Relaxed point defects in TiSi2 (Fddd)

Each is one defect in a periodic cell, named by the atoms that it adds and removes. Nearby atoms may have rearranged, and its site needn't be the most stable one. Unless it was free, the lattice is the bulk crystal's, which may come from another functional.

Se in place of one Si atom (SeSi31Ti16), relaxed in r2SCAN:
48
Lattice="-4.7774 8.2286 0 -4.7774 -8.2286 0 4.7774 0 8.5234" pbc="T T T"
Ti -4.18 -7.161 1.065
Se -4.18 -4.392 1.065
Ti -6.545 -3.099 1.056
Ti -1.816 -3.099 1.074
Si -4.18 -1.649 1.065
Si -6.581 -0.316 1.063
Si -1.779 -0.316 1.068
Ti -4.18 1.032 1.065
Si -6.482 2.297 1.057
Si -1.879 2.297 1.074
Si -4.18 3.815 1.065
Si -4.18 6.494 1.065
Si -2.967 -6.495 3.209
Si -0.576 -2.352 3.19
Si -5.384 -2.325 3.214
Ti -2.982 -1.036 3.198
Si -5.373 0.303 3.198
Si -0.592 0.311 3.196
Si -3.001 1.737 3.216
Ti -5.369 3.09 3.197
Ti -0.588 3.088 3.173
Si -2.974 4.423 3.187
Ti -2.986 7.196 3.197
Si -2.887 -3.762 3.302
Ti -1.792 -7.21 5.327
Si -1.792 -4.486 5.327
Ti -4.19 -3.091 5.334
Ti 0.607 -3.091 5.32
Si -1.792 -1.752 5.327
Si -4.18 -0.315 5.33
Si 0.597 -0.315 5.324
Ti -1.792 1.017 5.327
Si -4.18 2.361 5.336
Si 0.597 2.361 5.318
Si -1.792 3.796 5.327
Si -1.792 6.474 5.327
Si -0.616 -6.495 7.445
Si -0.696 -3.762 7.352
Si 1.801 -2.325 7.441
Si -0.582 1.737 7.438
Si -3.007 -2.352 7.464
Ti -0.601 -1.036 7.456
Si -2.991 0.311 7.458
Si 1.79 0.303 7.456
Ti -2.995 3.088 7.481
Ti 1.786 3.09 7.458
Si -0.609 4.423 7.467
Ti -0.597 7.196 7.457
